Relaxed structures from a DFT study of the etch step *MoI + *I → MoI2(g) (the Mo is an adatom, and takes I from the terrace) on Mo(110) with 0.9 I per nm² on its terrace

They can include metastable forms and reference structures, such as a clean host or a free molecule. Learned potentials proposed many of the starting structures, and made any amorphous part.

A slab (2 I and 65 Mo atoms), relaxed in r2SCAN+rVV10 with the first 32 atoms held:
67
Lattice="10.8912 0 0 -3.6304 10.2683 0 0 0 22.5" pbc="T T F"
Mo 0.908 1.284 6
Mo 3.63 1.284 6
Mo 6.353 1.284 6
Mo 9.076 1.284 6
Mo 0 3.851 6
Mo 2.723 3.851 6
Mo 5.446 3.851 6
Mo 8.168 3.851 6
Mo -0.908 6.418 6
Mo 1.815 6.418 6
Mo 4.538 6.418 6
Mo 7.261 6.418 6
Mo -1.815 8.985 6
Mo 0.908 8.985 6
Mo 3.63 8.985 6
Mo 6.353 8.985 6
Mo 0 0 8.223
Mo 2.723 0 8.223
Mo 5.446 0 8.223
Mo 8.168 0 8.223
Mo -0.908 2.567 8.223
Mo 1.815 2.567 8.223
Mo 4.538 2.567 8.223
Mo 7.261 2.567 8.223
Mo -1.815 5.134 8.223
Mo 0.908 5.134 8.223
Mo 3.63 5.134 8.223
Mo 6.353 5.134 8.223
Mo -2.723 7.701 8.223
Mo 0 7.701 8.223
Mo 2.723 7.701 8.223
Mo 5.446 7.701 8.223
Mo 0.888 1.25 10.421
Mo 9.071 1.285 10.444
Mo 2.729 3.848 10.426
Mo 5.436 3.858 10.423
Mo 1.82 6.424 10.444
Mo 4.556 6.441 10.432
Mo -1.814 8.992 10.427
Mo 3.624 1.276 10.463
Mo 6.346 1.288 10.469
Mo -0.01 3.852 10.456
Mo 8.167 3.853 10.466
Mo -0.904 6.415 10.471
Mo 7.271 6.411 10.466
Mo 0.906 8.985 10.467
Mo 3.625 8.991 10.454
Mo 6.355 8.98 10.464
Mo 0 0.009 12.567
Mo 2.717 0.005 12.61
Mo 8.175 0.007 12.59
Mo 1.774 2.576 12.58
Mo 7.282 2.555 12.584
Mo 9.956 2.583 12.607
Mo 3.623 5.134 12.612
Mo 6.357 5.125 12.597
Mo 0.027 7.675 12.577
Mo 2.692 7.709 12.611
Mo 5.39 7.717 12.581
Mo 8.154 7.721 12.584
Mo 1.865 10.242 12.647
Mo 4.543 2.584 12.7
Mo -1.748 5.103 12.662
Mo 0.914 5.15 12.685
Mo 2.852 3.725 14.382
I 7.709 6.144 14.913
I 4.144 0.872 15.021

A slab (2 I and 65 Mo atoms), relaxed in r2SCAN+rVV10 with the first 32 atoms held:
67
Lattice="10.8912 0 0 -3.6304 10.2683 0 0 0 22.5" pbc="T T F"
Mo 0.908 1.284 6
Mo 3.63 1.284 6
Mo 6.353 1.284 6
Mo 9.076 1.284 6
Mo 0 3.851 6
Mo 2.723 3.851 6
Mo 5.446 3.851 6
Mo 8.168 3.851 6
Mo -0.908 6.418 6
Mo 1.815 6.418 6
Mo 4.538 6.418 6
Mo 7.261 6.418 6
Mo -1.815 8.985 6
Mo 0.908 8.985 6
Mo 3.63 8.985 6
Mo 6.353 8.985 6
Mo 0 0 8.223
Mo 2.723 0 8.223
Mo 5.446 0 8.223
Mo 8.168 0 8.223
Mo -0.908 2.567 8.223
Mo 1.815 2.567 8.223
Mo 4.538 2.567 8.223
Mo 7.261 2.567 8.223
Mo -1.815 5.134 8.223
Mo 0.908 5.134 8.223
Mo 3.63 5.134 8.223
Mo 6.353 5.134 8.223
Mo -2.723 7.701 8.223
Mo 0 7.701 8.223
Mo 2.723 7.701 8.223
Mo 5.446 7.701 8.223
Mo 0.904 1.27 10.438
Mo -0.017 3.817 10.428
Mo 8.167 3.868 10.43
Mo 1.822 6.413 10.432
Mo 4.544 6.437 10.439
Mo 0.899 8.982 10.434
Mo 3.641 9.014 10.437
Mo 3.629 1.285 10.464
Mo 6.349 1.291 10.463
Mo 9.067 1.286 10.473
Mo 2.72 3.842 10.462
Mo 5.443 3.853 10.464
Mo -0.913 6.414 10.459
Mo 7.26 6.417 10.452
Mo -1.808 8.98 10.456
Mo 6.356 8.985 10.461
Mo 0.002 0.001 12.584
Mo 5.391 0.024 12.619
Mo -0.888 2.58 12.555
Mo 1.811 2.556 12.632
Mo 4.545 2.577 12.64
Mo 7.248 2.599 12.609
Mo 0.864 5.15 12.588
Mo 6.373 5.129 12.582
Mo 9.05 5.158 12.599
Mo -2.707 7.706 12.596
Mo 2.708 7.691 12.606
Mo 5.454 7.684 12.6
Mo -0.891 10.242 12.587
Mo 4.596 10.212 12.613
Mo 3.645 5.155 12.714
Mo 0.001 7.71 12.674
Mo 1.959 6.275 14.386
I 6.855 0.958 14.898
I 3.197 3.451 15.047

A slab (2 I and 65 Mo atoms), relaxed in r2SCAN+rVV10 with the first 32 atoms held:
67
Lattice="10.8912 0 0 -3.6304 10.2683 0 0 0 22.5" pbc="T T F"
Mo 0.908 1.284 6
Mo 3.63 1.284 6
Mo 6.353 1.284 6
Mo 9.076 1.284 6
Mo 0 3.851 6
Mo 2.723 3.851 6
Mo 5.446 3.851 6
Mo 8.168 3.851 6
Mo -0.908 6.418 6
Mo 1.815 6.418 6
Mo 4.538 6.418 6
Mo 7.261 6.418 6
Mo -1.815 8.985 6
Mo 0.908 8.985 6
Mo 3.63 8.985 6
Mo 6.353 8.985 6
Mo 0 0 8.223
Mo 2.723 0 8.223
Mo 5.446 0 8.223
Mo 8.168 0 8.223
Mo -0.908 2.567 8.223
Mo 1.815 2.567 8.223
Mo 4.538 2.567 8.223
Mo 7.261 2.567 8.223
Mo -1.815 5.134 8.223
Mo 0.908 5.134 8.223
Mo 3.63 5.134 8.223
Mo 6.353 5.134 8.223
Mo -2.723 7.701 8.223
Mo 0 7.701 8.223
Mo 2.723 7.701 8.223
Mo 5.446 7.701 8.223
Mo 0.887 1.255 10.429
Mo 2.733 3.848 10.426
Mo 0.011 3.858 10.434
Mo 5.456 3.865 10.443
Mo 4.554 6.442 10.429
Mo -1.827 8.976 10.447
Mo 3.618 8.973 10.432
Mo 3.623 1.278 10.458
Mo 6.35 1.286 10.476
Mo 9.067 1.286 10.456
Mo 8.175 3.844 10.463
Mo -0.902 6.415 10.462
Mo 1.819 6.426 10.452
Mo 7.266 6.412 10.457
Mo 0.9 8.991 10.466
Mo 6.346 8.988 10.466
Mo 2.707 0.004 12.637
Mo 1.776 2.584 12.582
Mo 7.219 2.612 12.631
Mo 9.975 2.585 12.616
Mo -1.806 5.143 12.593
Mo 3.626 5.136 12.611
Mo 6.377 5.122 12.595
Mo 0.012 7.665 12.587
Mo 2.69 7.707 12.599
Mo 5.436 7.697 12.566
Mo 8.163 7.697 12.585
Mo 1.865 10.22 12.614
Mo 4.548 10.245 12.61
Mo -3.567 10.251 12.584
Mo 4.538 2.586 12.721
Mo 0.914 5.142 12.672
Mo 2.847 3.738 14.387
I 8.62 1.566 14.911
I 4.169 0.846 15.005

A molecule (2 I and 1 Mo atoms, net moment 4 μB), relaxed in r2SCAN+rVV10:
3
pbc="F F F"
Mo 0.213 0.49 -0.599
I 1.975 -1.24 0.228
I -2.188 0.75 0.371

A slab (2 I and 65 Mo atoms), relaxed in r2SCAN+rVV10 with the first 32 atoms held:
67
Lattice="10.8912 0 0 -3.6304 10.2683 0 0 0 22.5" pbc="T T F"
Mo 0.908 1.284 6
Mo 3.63 1.284 6
Mo 6.353 1.284 6
Mo 9.076 1.284 6
Mo 0 3.851 6
Mo 2.723 3.851 6
Mo 5.446 3.851 6
Mo 8.168 3.851 6
Mo -0.908 6.418 6
Mo 1.815 6.418 6
Mo 4.538 6.418 6
Mo 7.261 6.418 6
Mo -1.815 8.985 6
Mo 0.908 8.985 6
Mo 3.63 8.985 6
Mo 6.353 8.985 6
Mo 0 0 8.223
Mo 2.723 0 8.223
Mo 5.446 0 8.223
Mo 8.168 0 8.223
Mo -0.908 2.567 8.223
Mo 1.815 2.567 8.223
Mo 4.538 2.567 8.223
Mo 7.261 2.567 8.223
Mo -1.815 5.134 8.223
Mo 0.908 5.134 8.223
Mo 3.63 5.134 8.223
Mo 6.353 5.134 8.223
Mo -2.723 7.701 8.223
Mo 0 7.701 8.223
Mo 2.723 7.701 8.223
Mo 5.446 7.701 8.223
Mo -0.021 3.849 10.44
Mo 2.702 3.843 10.442
Mo 5.424 3.838 10.445
Mo -1.805 8.992 10.446
Mo 3.638 8.997 10.443
Mo 6.378 9.012 10.418
Mo 0.914 1.29 10.463
Mo 3.635 1.278 10.458
Mo 6.357 1.281 10.453
Mo 9.075 1.289 10.451
Mo 8.168 3.857 10.456
Mo -0.914 6.417 10.473
Mo 1.819 6.408 10.457
Mo 4.534 6.4 10.451
Mo 7.258 6.432 10.459
Mo 0.912 8.974 10.461
Mo 2.723 0.002 12.59
Mo 8.156 0.034 12.609
Mo 4.544 2.548 12.588
Mo 7.273 2.537 12.582
Mo 1.825 2.56 12.563
Mo 9.979 2.569 12.586
Mo -1.781 5.093 12.632
Mo 0.907 5.15 12.616
Mo -0.023 7.736 12.579
Mo 8.154 7.715 12.642
Mo 5.427 7.77 12.593
Mo 1.822 10.247 12.589
Mo 7.249 10.261 12.564
Mo 3.678 5.096 12.669
Mo 6.345 5.089 12.679
Mo 2.723 7.727 12.65
Mo 4.988 6.318 14.478
I 2.224 6.127 15.034
I 7.808 6.1 15.05

A slab (2 I and 65 Mo atoms), relaxed in r2SCAN+rVV10 with the first 32 atoms held:
67
Lattice="10.8912 0 0 -3.6304 10.2683 0 0 0 22.5" pbc="T T F"
Mo 0.908 1.284 6
Mo 3.63 1.284 6
Mo 6.353 1.284 6
Mo 9.076 1.284 6
Mo 0 3.851 6
Mo 2.723 3.851 6
Mo 5.446 3.851 6
Mo 8.168 3.851 6
Mo -0.908 6.418 6
Mo 1.815 6.418 6
Mo 4.538 6.418 6
Mo 7.261 6.418 6
Mo -1.815 8.985 6
Mo 0.908 8.985 6
Mo 3.63 8.985 6
Mo 6.353 8.985 6
Mo 0 0 8.223
Mo 2.723 0 8.223
Mo 5.446 0 8.223
Mo 8.168 0 8.223
Mo -0.908 2.567 8.223
Mo 1.815 2.567 8.223
Mo 4.538 2.567 8.223
Mo 7.261 2.567 8.223
Mo -1.815 5.134 8.223
Mo 0.908 5.134 8.223
Mo 3.63 5.134 8.223
Mo 6.353 5.134 8.223
Mo -2.723 7.701 8.223
Mo 0 7.701 8.223
Mo 2.723 7.701 8.223
Mo 5.446 7.701 8.223
Mo 3.623 1.272 10.44
Mo -0.007 3.838 10.438
Mo 2.699 3.819 10.417
Mo 4.544 6.425 10.425
Mo 7.269 6.437 10.435
Mo 3.646 8.998 10.437
Mo 6.368 9.008 10.425
Mo 0.905 1.28 10.458
Mo 6.347 1.288 10.471
Mo 9.07 1.292 10.456
Mo 5.443 3.843 10.467
Mo 8.158 3.856 10.474
Mo -0.9 6.412 10.471
Mo 1.809 6.415 10.469
Mo -1.805 8.982 10.455
Mo 0.919 8.976 10.475
Mo 2.726 0.002 12.584
Mo 8.14 0.009 12.6
Mo 7.329 2.521 12.646
Mo -0.908 2.571 12.586
Mo 1.828 2.589 12.56
Mo 4.521 2.565 12.635
Mo 0.915 5.116 12.639
Mo 3.622 5.121 12.556
Mo 9.072 5.134 12.583
Mo -2.708 7.681 12.597
Mo 5.438 7.692 12.614
Mo -0.07 7.753 12.643
Mo 1.822 10.255 12.585
Mo 7.25 10.252 12.555
Mo 6.385 5.159 12.722
Mo 2.746 7.728 12.722
Mo 4.592 6.349 14.376
I 5.977 3.428 15
I 1.208 6.793 14.981

A slab (2 I and 65 Mo atoms), relaxed in r2SCAN+rVV10 with the first 32 atoms held:
67
Lattice="10.8912 0 0 -3.6304 10.2683 0 0 0 22.5" pbc="T T F"
Mo 0.908 1.284 6
Mo 3.63 1.284 6
Mo 6.353 1.284 6
Mo 9.076 1.284 6
Mo 0 3.851 6
Mo 2.723 3.851 6
Mo 5.446 3.851 6
Mo 8.168 3.851 6
Mo -0.908 6.418 6
Mo 1.815 6.418 6
Mo 4.538 6.418 6
Mo 7.261 6.418 6
Mo -1.815 8.985 6
Mo 0.908 8.985 6
Mo 3.63 8.985 6
Mo 6.353 8.985 6
Mo 0 0 8.223
Mo 2.723 0 8.223
Mo 5.446 0 8.223
Mo 8.168 0 8.223
Mo -0.908 2.567 8.223
Mo 1.815 2.567 8.223
Mo 4.538 2.567 8.223
Mo 7.261 2.567 8.223
Mo -1.815 5.134 8.223
Mo 0.908 5.134 8.223
Mo 3.63 5.134 8.223
Mo 6.353 5.134 8.223
Mo -2.723 7.701 8.223
Mo 0 7.701 8.223
Mo 2.723 7.701 8.223
Mo 5.446 7.701 8.223
Mo 3.617 1.247 10.434
Mo 9.072 1.287 10.446
Mo -0.001 3.852 10.446
Mo 5.426 3.864 10.406
Mo 1.82 6.414 10.439
Mo 7.291 6.442 10.434
Mo -1.827 8.993 10.436
Mo 3.629 8.985 10.447
Mo 0.9 1.281 10.459
Mo 6.348 1.281 10.467
Mo 2.723 3.835 10.456
Mo 8.17 3.856 10.467
Mo -0.906 6.422 10.468
Mo 4.552 6.424 10.456
Mo 0.904 8.982 10.469
Mo 6.353 8.992 10.459
Mo 2.694 0.034 12.587
Mo 8.163 0.028 12.599
Mo 10.887 0.003 12.589
Mo 4.52 2.548 12.62
Mo 1.764 2.628 12.593
Mo 7.258 2.569 12.611
Mo 9.957 2.562 12.599
Mo -1.732 5.089 12.644
Mo 0.903 5.149 12.61
Mo 6.364 5.155 12.621
Mo 0.026 7.683 12.565
Mo 2.708 7.7 12.61
Mo 5.373 7.729 12.592
Mo 8.127 7.716 12.587
Mo 1.886 10.206 12.643
Mo 3.589 5.163 12.687
Mo 5.081 4.107 14.394
I 4.135 0.851 14.942
I 7.835 6.087 14.943
